Relaxed structures from a DFT study of Co on Al's site in YAl3N4 (Cm)

They can include metastable forms and reference structures, such as a clean host or a free molecule. Learned potentials proposed many of the starting structures, and made any amorphous part.

A periodic cell (Al26CoN36Y9, charge +2, atomic moments summing to 1.9 μB), relaxed in r2SCAN:
72
Lattice="0 -9.8123 0 9.1326 0 5.0285 -8.6343 -4.9061 5.0669" pbc="T T T"
N 0.119 -8.25 1.248
N 0.118 -1.565 1.245
N 0.118 -4.907 1.39
Al 1.831 -8.193 2.019
Al 1.828 -1.62 2.018
Al 1.846 -4.906 2.075
Al -1.338 -8.188 2.432
Al -1.338 -1.625 2.43
Al -1.388 -4.908 2.458
Al 4.421 -9.812 2.663
N -1.226 -9.814 3.406
N 4.612 -8.116 3.425
N 4.715 -4.906 3.393
N 4.61 -1.696 3.426
N -1.296 -6.56 3.484
N -1.298 -3.257 3.483
N -4.619 -9.812 3.93
N 1.26 -8.185 3.865
N 1.307 -4.906 3.948
N 1.256 -1.626 3.863
N -4.515 -6.527 4.054
N -4.52 -3.284 4.053
Al 0.384 -9.812 4.407
Al 0.4 -6.559 4.361
Al 6.33 -4.906 4.44
Al 0.397 -3.256 4.358
Al -5.472 -11.452 4.485
Al -5.47 -8.171 4.485
Al 6.204 -8.048 4.467
Al -5.486 -4.908 4.517
Al 6.203 -1.765 4.468
Y -2.703 -9.805 4.998
Y -8.605 -11.431 5.068
Y -8.605 -8.197 5.066
Y 3.117 -8.137 5.078
Y 3.257 -4.909 5.065
Y 3.112 -1.682 5.078
Y -2.612 -6.403 5.283
Y -2.62 -3.407 5.278
N 3.358 -9.816 6.338
N 0.192 -12.955 6.409
N -2.571 -11.477 6.369
N -2.571 -8.143 6.372
N 0.196 -6.671 6.41
N 3.418 -6.525 6.44
N 3.417 -3.293 6.439
N -5.848 -11.442 6.487
N 0.116 -9.812 6.494
N -5.848 -8.183 6.486
N 6.04 -8.181 6.452
N -5.73 -4.907 6.535
N 6.042 -4.907 6.48
N 6.039 -1.636 6.454
Co -0.357 -4.904 6.658
Al -0.841 -11.402 7.122
Al 5.064 -9.814 7.085
Al -0.84 -8.219 7.123
Al 5.126 -6.535 7.181
Al 5.125 -3.28 7.181
N -1.998 -4.918 7.392
Al -4.111 -11.418 7.463
Al 1.913 -9.813 7.501
Al -4.112 -8.205 7.464
Al 1.964 -6.55 7.553
Al 1.967 -3.266 7.557
N 2.035 -11.445 8.488
N 2.036 -8.182 8.487
N 2.004 -4.909 8.551
N -1.83 -4.907 8.801
N -1.412 -11.447 8.978
N -1.412 -8.178 8.979
Y 0.255 -4.905 9.917

A periodic cell (Al26CoN36Y9, charge +2, atomic moments summing to 3.6 μB), relaxed in r2SCAN:
72
Lattice="0 -9.8123 0 9.1326 0 5.0285 -8.6343 -4.9061 5.0669" pbc="T T T"
Y -0.008 -0.006 0.006
N 0.152 -8.188 1.332
N 0.152 -1.633 1.333
N 0.141 -4.908 1.363
Al 1.855 -8.166 2.079
Al 1.858 -4.907 2.081
Al 1.854 -1.65 2.078
Al -1.333 -8.187 2.444
Al -1.358 -4.909 2.437
Al -1.333 -1.633 2.446
Al 4.506 -9.811 2.525
N -1.215 -9.816 3.424
N 4.711 -8.165 3.415
N -1.235 -6.553 3.44
N 4.719 -4.905 3.41
N -1.24 -3.271 3.443
N 4.71 -1.644 3.417
N -4.635 -9.815 3.946
N 1.287 -8.178 3.944
N 1.284 -1.639 3.944
N -4.587 -6.539 3.99
N 1.291 -4.908 3.953
N -4.589 -3.278 3.99
Al 0.408 -6.543 4.417
Al 0.404 -3.276 4.416
Al -5.506 -11.45 4.478
Al 0.396 -9.815 4.453
Al -5.506 -8.178 4.48
Al 6.29 -8.102 4.473
Al -5.503 -4.91 4.485
Al 6.325 -4.907 4.454
Al 6.29 -1.71 4.473
Y -2.714 -9.802 5.021
Y 3.228 -4.914 5.039
Y -8.61 -11.434 5.069
Y -8.611 -8.193 5.068
Y 3.204 -8.166 5.05
Y -2.663 -6.494 5.091
Y -2.667 -3.301 5.094
Y 3.201 -1.656 5.051
N -2.566 -11.453 6.374
N 3.356 -9.817 6.365
N -2.566 -8.152 6.374
N 3.372 -6.539 6.4
N 3.372 -3.286 6.398
N -5.819 -11.447 6.514
N 0.107 -9.81 6.504
N -5.818 -8.18 6.517
N 6.036 -8.184 6.47
N 0.098 -6.553 6.495
N -5.783 -4.908 6.525
N 6.031 -4.909 6.485
N 0.097 -3.257 6.491
N 6.038 -1.636 6.471
N -2.463 -4.901 6.614
Al -0.869 -11.413 7.14
Al 5.059 -9.817 7.107
Al -0.868 -8.203 7.139
Al 5.082 -6.536 7.135
Al 5.081 -3.282 7.136
Co -0.814 -4.902 7.222
Al -4.064 -11.429 7.481
Al 1.888 -9.814 7.491
Al -4.063 -8.192 7.48
Al 1.912 -6.542 7.518
Al 1.914 -3.275 7.518
N 2.006 -11.453 8.475
N 2.009 -8.177 8.476
N 1.995 -4.908 8.502
N -1.415 -11.442 8.998
N -1.416 -8.183 8.997
N -1.477 -4.906 8.966

A periodic cell (Al26CoN36Y9, charge +4), relaxed in r2SCAN:
72
Lattice="0 -9.8123 0 9.1326 0 5.0285 -8.6343 -4.9061 5.0669" pbc="T T T"
N 0.155 -8.219 1.304
N 0.176 -4.9 1.263
N 0.155 -1.588 1.306
N 2.822 -9.807 1.585
Al 1.925 -4.902 1.948
Al 1.849 -8.191 2.068
Al 1.852 -1.61 2.065
Al -1.365 -4.906 2.305
Al -1.362 -8.22 2.376
Al -1.362 -1.593 2.378
Al 4.539 -6.555 2.498
Al 4.538 -3.251 2.501
Al 4.479 -9.81 2.62
N -1.311 -6.534 3.284
N -1.311 -3.28 3.292
N -1.247 -9.812 3.415
N 4.598 -8.141 3.524
N 4.693 -4.904 3.454
N 4.596 -1.665 3.528
N 1.352 -4.9 3.716
N 1.214 -8.145 3.931
N 1.212 -1.654 3.929
N -4.681 -13.07 3.986
N -4.57 -9.809 4.01
N 6.991 -9.806 3.954
N -4.682 -6.547 3.987
Al 0.39 -6.473 3.98
Al 0.396 -3.329 3.97
N 7.138 -6.532 4.051
N 7.135 -3.271 4.051
Al 0.361 -9.806 4.351
Al 6.201 -8.159 4.524
Al 6.2 -1.645 4.525
Al -5.449 -11.361 4.622
Al -5.447 -8.258 4.625
Al 6.243 -4.902 4.565
Al -5.429 -4.904 4.784
Y -2.685 -6.529 5.036
Y 3.152 -4.903 5.044
Y -2.686 -3.284 5.04
Y 3.095 -11.478 5.13
Y -2.668 -9.808 5.058
Y 3.1 -8.153 5.13
N -0.146 -5.547 5.83
N -0.135 -4.31 5.865
N -2.58 -11.484 6.419
N 3.349 -9.813 6.418
N -2.583 -8.136 6.42
N 3.508 -6.501 6.395
N 3.508 -3.313 6.393
N -5.789 -11.457 6.525
N -5.789 -8.16 6.529
N 6.036 -8.205 6.501
N -2.798 -4.906 6.46
N 6.061 -4.904 6.486
N 6.037 -1.603 6.502
N 0.053 -9.805 6.693
Al 5.062 -9.809 7.135
Al 5.224 -6.547 7.073
Al 5.222 -3.263 7.073
Co -1.155 -4.93 7.255
Al -1.096 -11.175 7.36
Al -1.099 -8.436 7.36
Al 1.952 -9.812 7.6
Al 2.718 -6.529 7.99
Al 2.715 -3.285 7.986
N 2.12 -11.443 8.554
N 2.123 -8.185 8.557
N 2.173 -4.906 8.679
Y 0.431 -4.903 9.992
Y 0.521 -11.479 10.06
Y 0.521 -8.135 10.057

A periodic cell (Al26CoN36Y9, charge +4, atomic moments summing to 3.5 μB), relaxed in r2SCAN:
72
Lattice="0 -9.8123 0 9.1326 0 5.0285 -8.6343 -4.9061 5.0669" pbc="T T T"
N 0.168 -4.904 1.249
N 0.145 -8.213 1.306
N 0.144 -1.6 1.306
N 2.788 -9.81 1.581
Al 1.91 -4.903 1.943
Al 1.828 -8.184 2.074
Al 1.828 -1.623 2.074
Al -1.353 -4.907 2.314
Al -1.358 -8.218 2.385
Al -1.357 -1.601 2.387
Al 4.441 -9.811 2.583
N -1.303 -6.532 3.305
N -1.305 -3.287 3.313
N -1.25 -9.816 3.421
N 4.688 -4.903 3.45
N 4.621 -8.159 3.501
N 4.62 -1.648 3.505
N 1.341 -4.902 3.703
N 1.209 -8.144 3.944
N 1.206 -1.66 3.944
N -4.703 -13.064 3.963
N -4.576 -9.811 4.007
N 7.035 -9.806 4.027
N -4.699 -6.556 3.966
Al 0.387 -6.463 4.049
N 7.135 -6.53 4.037
N 7.134 -3.271 4.035
Al 0.388 -3.345 4.052
Al 0.355 -9.808 4.375
Al 6.21 -8.148 4.536
Al 6.21 -1.655 4.537
Al -5.467 -11.359 4.612
Al -5.463 -8.261 4.615
Al 6.241 -4.902 4.557
Al -5.434 -4.905 4.776
Y -2.713 -6.545 4.994
Y 3.129 -4.913 5.035
Y -2.72 -3.252 4.995
Y 3.108 -11.472 5.11
Y -2.677 -9.805 5.058
Y 3.11 -8.155 5.108
N 0.076 -5.539 5.978
N 0.095 -4.277 5.99
N -2.579 -11.486 6.409
N 3.347 -9.814 6.409
N -2.581 -8.123 6.409
N 3.503 -6.509 6.376
N -2.824 -4.898 6.396
N 3.501 -3.312 6.373
N -5.793 -11.46 6.522
N -5.792 -8.159 6.525
N 6.031 -8.201 6.505
N 6.065 -4.905 6.484
N 6.032 -1.61 6.506
N 0.047 -9.805 6.67
Al 5.057 -9.812 7.136
Al 5.211 -6.545 7.06
Al 5.208 -3.268 7.058
Al -1.091 -11.18 7.344
Al -1.092 -8.427 7.342
Co -1.274 -4.902 7.304
Al -4.094 -11.462 7.556
Al 1.943 -9.813 7.586
Al -4.095 -8.157 7.557
Al 2.699 -6.529 7.967
Al 2.696 -3.289 7.964
N 2.107 -11.444 8.539
N 2.112 -8.187 8.543
N 2.189 -4.909 8.673
Y 0.516 -8.143 10.049
Y 0.46 -4.906 9.997
Y 0.516 -11.479 10.052

A periodic cell (Al26CoN36Y9, charge -2, atomic moments summing to 2 μB), relaxed in r2SCAN:
72
Lattice="0 -9.8123 0 9.1326 0 5.0285 -8.6343 -4.9061 5.0669" pbc="T T T"
N 0.126 -8.216 1.284
N 0.177 -4.905 1.321
N 0.126 -1.597 1.283
Al 1.824 -8.205 2.051
Al 1.871 -4.905 2.08
Al 1.824 -1.607 2.051
Al -1.329 -8.178 2.438
Al -1.31 -4.906 2.432
Al -1.328 -1.631 2.437
Al 4.496 -9.814 2.513
N -1.221 -9.811 3.439
N -1.172 -6.536 3.389
N 4.713 -4.909 3.421
N -1.175 -3.273 3.388
N 4.633 -8.144 3.494
N 4.632 -1.672 3.497
N 1.274 -8.195 3.891
N 1.336 -4.905 3.94
N 1.273 -1.613 3.89
N -4.624 -9.812 3.984
N -4.574 -6.541 4.008
N -4.569 -3.273 4.012
N 7.049 -9.813 4.072
Al 0.395 -9.811 4.438
Al 6.332 -4.907 4.445
Al -5.483 -11.466 4.498
Al -5.484 -8.161 4.498
Al 6.273 -8.182 4.484
Al 0.416 -6.539 4.462
Al -5.482 -4.906 4.515
Al 0.417 -3.272 4.459
Al 6.27 -1.631 4.487
Y 3.133 -11.467 5.082
Y -2.699 -9.817 5.068
Y 3.136 -8.163 5.08
Y -2.599 -6.502 5.113
Y 3.252 -4.908 5.061
Y -2.588 -3.319 5.121
N 0.238 -12.901 6.406
N -2.566 -11.448 6.426
N 3.371 -9.815 6.395
N -2.568 -8.184 6.424
N 0.238 -6.724 6.411
N 3.408 -6.533 6.411
N -2.791 -4.915 6.431
N 3.409 -3.284 6.414
N -5.822 -11.454 6.519
N 0.129 -9.813 6.519
N -5.82 -8.17 6.518
N 6.021 -8.165 6.548
N -5.853 -4.906 6.538
N 6.051 -4.906 6.494
N 6.024 -1.646 6.548
Co -0.866 -4.922 6.947
Al -0.832 -11.451 7.126
Al 5.077 -9.812 7.138
Al -0.834 -8.177 7.126
Al 5.098 -6.542 7.168
Al 5.099 -3.27 7.171
Al -4.06 -11.464 7.52
Al 1.898 -9.814 7.517
Al -4.059 -8.164 7.521
Al 1.885 -6.546 7.473
Al 1.881 -3.269 7.472
N 2.036 -11.453 8.497
N 2.035 -8.175 8.497
N 2.041 -4.908 8.467
N -1.424 -11.456 9.013
N -1.426 -8.168 9.014
Y 0.41 -4.904 9.964
Y 0.514 -11.456 10.082
Y 0.512 -8.169 10.081

A periodic cell (Al26CoN36Y9, charge -4), relaxed in r2SCAN:
72
Lattice="0 -9.8123 0 9.1326 0 5.0285 -8.6343 -4.9061 5.0669" pbc="T T T"
N 0.153 -4.911 1.245
N 0.068 -8.207 1.278
N 0.069 -1.609 1.278
N 2.595 -9.812 1.621
Al 1.887 -4.91 1.97
Al 1.739 -8.195 2.083
Al 1.739 -1.619 2.084
Al -1.369 -8.181 2.436
Al -1.32 -4.911 2.405
Al -1.368 -1.637 2.435
Al 4.351 -9.811 2.535
N -1.198 -6.538 3.358
N -1.197 -3.283 3.356
N -1.242 -9.817 3.463
N 4.627 -8.159 3.5
N 4.646 -4.905 3.474
N 4.626 -1.65 3.501
N 1.402 -4.913 3.742
N 1.22 -8.164 3.924
N 1.22 -1.655 3.926
N -4.455 -13.006 4.023
N -4.636 -9.811 3.978
N -4.448 -6.619 4.028
N 7.151 -6.531 3.999
N 7.155 -3.277 4
N 7.008 -9.812 4.213
Al -5.451 -11.486 4.49
Al 0.366 -9.816 4.469
Al 6.25 -8.198 4.533
Al -5.45 -8.136 4.49
Al 0.406 -6.435 4.45
Al 6.266 -4.906 4.511
Al 0.403 -3.39 4.452
Al 6.251 -1.613 4.534
Al -5.137 -4.91 4.787
Y 3.103 -11.48 5.085
Y -2.739 -9.805 5.079
Y 3.105 -8.15 5.085
Y 3.13 -4.912 5.13
Y -2.405 -6.468 5.245
Y -2.425 -3.334 5.228
N -3.531 -4.905 6.016
N 3.35 -9.815 6.382
N 3.442 -6.56 6.432
Co 0.097 -4.898 6.384
N 3.442 -3.259 6.432
N 0.211 -12.794 6.483
N -5.829 -11.476 6.493
N -2.592 -11.415 6.473
N -5.832 -8.152 6.494
N -2.591 -8.204 6.478
N 0.211 -6.831 6.467
N 6.042 -4.908 6.52
N 0.106 -9.812 6.587
N 5.998 -8.17 6.569
N 6 -1.644 6.568
Al 5.057 -9.813 7.137
Al -0.866 -11.411 7.193
Al -0.863 -8.214 7.192
Al 5.117 -6.552 7.218
Al 5.116 -3.264 7.215
Al -4.096 -11.458 7.544
Al 1.911 -9.814 7.546
Al -4.098 -8.166 7.545
Al 1.918 -6.499 7.498
Al 1.923 -3.315 7.504
N 2.07 -11.456 8.507
N 2.068 -8.168 8.504
N 2.176 -4.911 8.575
Y 0.435 -4.907 9.934
Y 0.501 -11.474 10.037
Y 0.503 -8.157 10.041

A periodic cell (Al26CoN36Y9, charge -3, atomic moments summing to 1.2 μB), relaxed in r2SCAN:
72
Lattice="0 -9.8123 0 9.1326 0 5.0285 -8.6343 -4.9061 5.0669" pbc="T T T"
N 0.066 -8.202 1.288
N 0.164 -4.907 1.308
N 0.067 -1.614 1.29
N 2.58 -9.811 1.606
Al 1.879 -4.906 2.042
Al 1.741 -8.197 2.084
Al 1.741 -1.614 2.085
Al -1.38 -8.184 2.432
Al -1.333 -4.909 2.422
Al -1.38 -1.632 2.433
Al 4.343 -9.812 2.524
N -1.201 -6.542 3.366
N -1.202 -3.275 3.368
N -1.247 -9.814 3.459
N 4.641 -8.165 3.494
N 4.683 -4.905 3.454
N 4.639 -1.646 3.496
N 1.232 -8.178 3.922
N 1.362 -4.906 3.864
N 1.232 -1.634 3.922
N -4.491 -13 4.007
N -4.636 -9.813 3.985
N -4.489 -6.627 4.008
N 7.188 -6.541 3.975
N 7.188 -3.269 3.976
N 7.044 -9.812 4.185
Al 0.397 -6.504 4.431
Al 0.396 -3.311 4.433
Al -5.461 -11.47 4.503
Al 0.367 -9.813 4.462
Al -5.461 -8.155 4.502
Al 6.27 -8.204 4.515
Al 6.305 -4.907 4.484
Al 6.27 -1.608 4.516
Al -5.17 -4.908 4.775
Y 3.119 -11.475 5.08
Y -2.732 -9.811 5.082
Y 3.122 -8.161 5.078
Y 3.206 -4.909 5.093
Y -2.479 -6.482 5.203
Y -2.485 -3.329 5.202
N -3.571 -4.908 5.994
N 0.252 -12.824 6.425
N 3.348 -9.817 6.391
N 0.252 -6.8 6.42
N 3.427 -6.549 6.416
N 3.428 -3.272 6.418
N -5.833 -11.467 6.525
N -2.571 -11.429 6.468
N -5.834 -8.157 6.524
N -2.571 -8.194 6.469
N 6.041 -4.909 6.507
N 0.117 -9.812 6.564
N 5.994 -8.171 6.555
Co -0.066 -4.904 6.556
N 5.996 -1.642 6.554
Al 5.055 -9.813 7.139
Al -0.841 -11.423 7.168
Al -0.84 -8.201 7.168
Al 5.107 -6.559 7.201
Al 5.109 -3.258 7.201
Al -4.078 -11.469 7.539
Al 1.903 -9.815 7.543
Al -4.079 -8.155 7.539
Al 1.955 -6.524 7.531
Al 1.957 -3.295 7.533
N 2.055 -11.452 8.516
N 2.053 -8.177 8.514
N 2.165 -4.912 8.554
Y 0.454 -4.908 9.958
Y 0.509 -11.453 10.073
Y 0.508 -8.173 10.074

A periodic cell (Al26CoN36Y9, charge -1, atomic moments summing to 2.8 μB), relaxed in r2SCAN:
72
Lattice="0 -9.8123 0 9.1326 0 5.0285 -8.6343 -4.9061 5.0669" pbc="T T T"
N 0.14 -8.199 1.312
N 0.159 -4.907 1.339
N 0.139 -1.616 1.312
Al 1.846 -8.198 2.061
Al 1.861 -4.907 2.083
Al 1.846 -1.615 2.06
Al -1.328 -8.18 2.447
Al -1.328 -1.633 2.446
Al -1.322 -4.907 2.451
N -1.213 -9.813 3.442
N -1.192 -6.54 3.428
N 4.712 -4.907 3.427
N -1.193 -3.273 3.427
N 4.676 -8.159 3.454
N 4.675 -1.654 3.454
N 1.291 -8.192 3.914
N 1.311 -4.906 3.949
N 1.291 -1.62 3.912
N -4.63 -9.813 3.978
N -4.608 -6.542 3.988
N -4.609 -3.272 3.989
N 7.105 -9.812 4.059
Al 0.405 -9.813 4.448
Al -5.507 -11.455 4.489
Al -5.507 -8.171 4.489
Al 6.294 -8.173 4.478
Al 0.421 -6.556 4.46
Al -5.514 -4.907 4.489
Al 6.33 -4.907 4.451
Al 0.421 -3.257 4.457
Al 6.294 -1.64 4.479
Y 3.181 -11.456 5.058
Y -8.622 -11.448 5.06
Y -2.704 -9.813 5.059
Y -8.622 -8.179 5.06
Y 3.183 -8.174 5.058
Y -2.667 -6.531 5.077
Y 3.234 -4.91 5.054
Y -2.666 -3.285 5.078
N 0.188 -12.962 6.436
N -2.565 -11.446 6.411
N 3.365 -9.815 6.392
N -2.566 -8.182 6.412
N 0.188 -6.665 6.438
N 3.387 -6.541 6.396
N -2.645 -4.908 6.409
N 3.386 -3.277 6.397
N -5.82 -11.451 6.522
N 0.117 -9.813 6.506
N -5.819 -8.174 6.521
N 6.024 -8.169 6.533
N -5.817 -4.906 6.524
N 6.043 -4.906 6.503
N 6.025 -1.645 6.532
Al -0.841 -11.446 7.128
Al 5.069 -9.813 7.136
Al -0.842 -8.18 7.129
Al 5.081 -6.542 7.147
Co -0.838 -4.907 7.139
Al 5.079 -3.271 7.148
Al -4.053 -11.452 7.513
Al 1.884 -9.814 7.503
Al -4.053 -8.174 7.514
Al 1.875 -6.551 7.471
Al -4.069 -4.907 7.541
Al 1.874 -3.266 7.472
N 2.017 -11.45 8.488
N 2.017 -8.178 8.488
N 2.016 -4.909 8.46
N -1.422 -11.452 9.011
N -1.424 -8.173 9.012
Y 0.453 -4.908 10.021

A periodic cell (Al26CoN36Y9, charge +1, atomic moments summing to 1 μB), relaxed in r2SCAN:
72
Lattice="0 -9.8123 0 9.1326 0 5.0285 -8.6343 -4.9061 5.0669" pbc="T T T"
N 0.153 -8.198 1.328
N 0.145 -4.907 1.346
N 0.151 -1.62 1.327
Al 1.858 -8.178 2.074
Al 1.858 -4.907 2.072
Al 1.857 -1.637 2.073
Al -1.328 -8.184 2.447
Al -1.346 -4.908 2.436
Al -1.328 -1.633 2.449
Al 4.538 -9.811 2.542
N -1.215 -9.815 3.433
N 4.681 -8.149 3.436
N -1.226 -6.546 3.443
N 4.722 -4.905 3.404
N -1.229 -3.275 3.445
N 4.678 -1.661 3.439
N 1.283 -8.178 3.941
N 1.304 -4.908 3.937
N 1.279 -1.639 3.94
N -4.628 -9.813 3.959
N -4.594 -6.535 3.988
N -4.596 -3.279 3.988
Al 0.415 -6.534 4.428
Al 6.328 -4.907 4.445
Al 0.412 -3.285 4.428
Al -5.505 -11.451 4.477
Al 0.397 -9.814 4.452
Al -5.504 -8.174 4.479
Al 6.287 -8.134 4.46
Al -5.513 -4.908 4.493
Al 6.286 -1.679 4.46
Y -2.706 -9.808 5.039
Y 3.236 -4.911 5.034
Y -8.614 -11.452 5.065
Y -8.615 -8.176 5.063
Y 3.193 -8.164 5.064
Y -2.672 -6.499 5.086
Y -2.677 -3.305 5.089
Y 3.186 -1.657 5.065
N -2.566 -11.466 6.381
N 3.364 -9.817 6.38
N -2.567 -8.149 6.38
N 3.38 -6.529 6.402
N 3.38 -3.292 6.402
N -5.821 -11.446 6.508
N 0.107 -9.812 6.506
N -5.82 -8.18 6.508
N 6.038 -8.18 6.486
N 0.135 -6.537 6.485
N -5.774 -4.908 6.533
N 6.04 -4.907 6.487
N 0.135 -3.276 6.486
N 6.04 -1.636 6.488
N -2.499 -4.905 6.592
Al -0.867 -11.44 7.144
Al 5.07 -9.815 7.118
Al -0.868 -8.183 7.143
Al 5.088 -6.537 7.133
Al 5.086 -3.279 7.134
Co -0.835 -4.908 7.163
Al -4.066 -11.439 7.49
Al 1.889 -9.813 7.498
Al -4.066 -8.183 7.49
Al 1.906 -6.53 7.508
Al 1.906 -3.285 7.508
N 2.011 -11.455 8.474
N 2.011 -8.172 8.474
N 2.002 -4.908 8.508
N -1.418 -11.45 9.001
N -1.419 -8.175 9
N -1.51 -4.906 8.984
Y 0.452 -4.909 10.063

A periodic cell (Al26CoN36Y9, charge +1, atomic moments summing to 2.8 μB), relaxed in r2SCAN:
72
Lattice="0 -9.8123 0 9.1326 0 5.0285 -8.6343 -4.9061 5.0669" pbc="T T T"
N 0.156 -8.197 1.328
N 0.151 -1.631 1.328
N 0.144 -4.914 1.351
Al 1.862 -8.175 2.075
Al 1.855 -4.909 2.079
Al 1.855 -1.646 2.074
Al -1.328 -8.185 2.445
Al -1.346 -4.912 2.444
Al 4.533 -9.824 2.524
Al -1.327 -1.639 2.451
N -1.21 -9.817 3.427
N 4.692 -8.164 3.425
N -1.227 -6.554 3.442
N 4.716 -4.909 3.413
N -1.229 -3.276 3.445
N 4.686 -1.657 3.446
N 1.288 -8.181 3.933
N 1.293 -4.908 3.948
N 1.281 -1.635 3.932
N -4.624 -9.813 3.957
N -4.596 -6.536 3.988
N -4.602 -3.28 3.988
Al 0.408 -6.547 4.438
Al 6.326 -4.906 4.447
Al 0.407 -3.272 4.435
Al -5.505 -11.447 4.481
Al 0.401 -9.813 4.453
Al -5.503 -8.176 4.481
Al 6.286 -8.121 4.462
Al -5.514 -4.91 4.483
Al 6.288 -1.691 4.469
Y -2.701 -9.795 5.035
Y 3.225 -4.909 5.041
Y 9.096 -0.006 5.008
Y -8.615 -11.453 5.06
Y -8.618 -8.189 5.061
Y 3.196 -8.168 5.053
Y -2.67 -6.49 5.094
Y -2.678 -3.293 5.096
Y 3.184 -1.653 5.063
N -2.562 -11.444 6.385
N 3.363 -9.812 6.38
N -2.566 -8.151 6.387
N 3.372 -6.536 6.401
N 3.378 -3.289 6.406
N -5.817 -11.447 6.515
N 0.109 -9.81 6.506
N -5.817 -8.182 6.516
N 6.036 -8.178 6.479
N 0.128 -6.587 6.468
N -5.784 -4.914 6.523
N 6.037 -4.91 6.488
N 0.147 -3.225 6.479
N 6.041 -1.638 6.488
N -2.499 -4.898 6.574
Al -0.852 -11.429 7.133
Al 5.068 -9.814 7.115
Al -0.854 -8.185 7.132
Al 5.081 -6.537 7.137
Al 5.084 -3.282 7.137
Co -0.814 -4.89 7.183
Al -4.062 -11.437 7.489
Al 1.887 -9.812 7.499
Al -4.062 -8.186 7.496
Al 1.89 -6.546 7.503
Al 1.898 -3.267 7.507
N 2.016 -11.448 8.481
N 2.013 -8.176 8.482
N 1.985 -4.908 8.494
N -1.51 -14.711 8.985
N -1.419 -11.445 8.996
N -1.42 -8.178 8.996

A periodic cell (Al26CoN36Y9, charge +1, atomic moments summing to 4.5 μB), relaxed in r2SCAN:
72
Lattice="0 -9.8123 0 9.1326 0 5.0285 -8.6343 -4.9061 5.0669" pbc="T T T"
N 0.15 -8.185 1.334
N 0.15 -1.63 1.333
N 0.149 -4.908 1.352
Al 1.852 -8.175 2.08
Al 1.858 -4.906 2.082
Al 1.852 -1.639 2.079
Al -1.332 -8.184 2.446
Al -1.344 -4.908 2.44
Al -1.331 -1.631 2.445
N -1.209 -9.814 3.433
N 4.714 -8.175 3.421
N -1.221 -6.547 3.436
N 4.714 -4.907 3.417
N -1.221 -3.269 3.436
N 4.714 -1.638 3.421
N 1.289 -8.178 3.946
N 1.289 -1.635 3.946
N -4.634 -9.813 3.958
N 7.178 -9.813 3.959
N -4.602 -6.54 3.982
N 1.294 -4.907 3.954
N -4.603 -3.274 3.982
Al 0.409 -6.544 4.434
Al 0.41 -3.272 4.432
Al -5.51 -11.45 4.481
Al 0.402 -9.813 4.461
Al -5.509 -8.176 4.481
Al 6.305 -8.137 4.476
Al -5.51 -4.908 4.484
Al 6.322 -4.907 4.457
Al 6.305 -1.678 4.475
Y -2.708 -9.81 5.036
Y 3.211 -8.173 5.044
Y 3.226 -4.909 5.043
Y 3.211 -1.646 5.044
Y -8.618 -11.446 5.066
Y -8.618 -8.183 5.066
Y -2.674 -6.519 5.071
Y -2.676 -3.291 5.07
N -2.567 -11.456 6.383
N 3.359 -9.816 6.372
N -2.568 -8.168 6.383
N 3.37 -6.543 6.392
N 3.37 -3.276 6.393
N -5.817 -11.449 6.52
N 0.108 -9.812 6.512
N -5.817 -8.177 6.52
N 6.031 -8.178 6.49
N 0.109 -6.572 6.496
N -5.804 -4.907 6.526
N -2.538 -4.904 6.512
N 6.033 -4.907 6.493
N 0.11 -3.241 6.493
N 6.032 -1.636 6.49
Al -0.869 -11.424 7.144
Al 5.061 -9.813 7.118
Al -0.869 -8.201 7.143
Al 5.077 -6.539 7.132
Al 5.077 -3.275 7.133
Co -0.838 -4.905 7.194
Al -4.055 -11.441 7.494
Al 1.889 -9.814 7.495
Al -4.056 -8.185 7.494
Al 1.9 -6.544 7.505
Al 1.9 -3.272 7.505
Al -4.114 -4.906 7.554
N 2.008 -11.452 8.479
N 2.009 -8.176 8.48
N 2.012 -4.908 8.484
N -1.421 -11.445 9.008
N -1.421 -8.181 9.007
Y 0.511 -4.907 10.086

A periodic cell (Al26CoN36Y9, charge +3, atomic moments summing to 1.1 μB), relaxed in r2SCAN:
72
Lattice="0 -9.8123 0 9.1326 0 5.0285 -8.6343 -4.9061 5.0669" pbc="T T T"
N 0.115 -8.24 1.262
N 0.114 -1.578 1.261
N 0.116 -4.908 1.372
Al 1.82 -8.173 2.026
Al 1.819 -1.64 2.025
Al 1.846 -4.906 2.058
Al -1.348 -8.189 2.434
Al -1.385 -4.909 2.443
Al -1.348 -1.627 2.434
Al 4.315 -9.813 2.674
N -1.242 -9.814 3.408
N 4.625 -8.141 3.418
N 4.721 -4.906 3.374
N 4.621 -1.672 3.421
N -1.3 -6.558 3.475
N -1.304 -3.262 3.476
N 6.84 -9.813 3.795
N -4.61 -9.812 3.936
N 1.253 -8.182 3.869
N 1.303 -4.905 3.923
N 1.249 -1.629 3.867
N -4.523 -6.529 4.042
N -4.525 -3.283 4.041
Al 0.4 -6.549 4.335
Al 0.397 -3.266 4.332
Al 0.375 -9.812 4.399
Al 6.327 -4.907 4.433
Al -5.472 -11.446 4.484
Al -5.472 -8.178 4.483
Al 6.181 -8.017 4.509
Al -5.485 -4.908 4.515
Al 6.179 -1.797 4.511
Y -2.702 -9.809 5.023
Y 3.248 -4.909 5.04
Y -8.604 -11.436 5.057
Y -8.605 -8.192 5.055
Y 3.112 -8.133 5.082
Y 3.105 -1.688 5.084
Y -2.632 -6.37 5.232
Y -2.638 -3.431 5.234
N 3.355 -9.817 6.34
N -2.563 -11.514 6.362
N -2.565 -8.102 6.363
N 0.222 -6.63 6.396
N 3.425 -6.516 6.428
N 3.427 -3.305 6.429
N 0.221 -3.18 6.394
N -5.842 -11.444 6.483
N 0.106 -9.81 6.494
N -5.842 -8.182 6.483
N 6.032 -8.178 6.454
N -5.768 -4.907 6.525
N 6.051 -4.909 6.468
N 6.033 -1.638 6.457
Co -0.358 -4.902 6.705
Al -0.845 -11.408 7.122
Al 5.057 -9.815 7.092
Al -0.845 -8.21 7.122
Al 5.125 -6.526 7.17
Al 5.128 -3.291 7.17
Al -4.109 -11.428 7.455
Al 1.911 -9.813 7.504
Al -4.109 -8.196 7.456
N -1.891 -4.911 7.519
Al 1.997 -6.54 7.564
Al 2.003 -3.276 7.569
N 2.041 -11.449 8.479
N 2.04 -8.177 8.478
N 2.017 -4.909 8.558
N -1.421 -11.458 8.974
N -1.422 -8.166 8.975
Y 0.301 -4.908 9.96
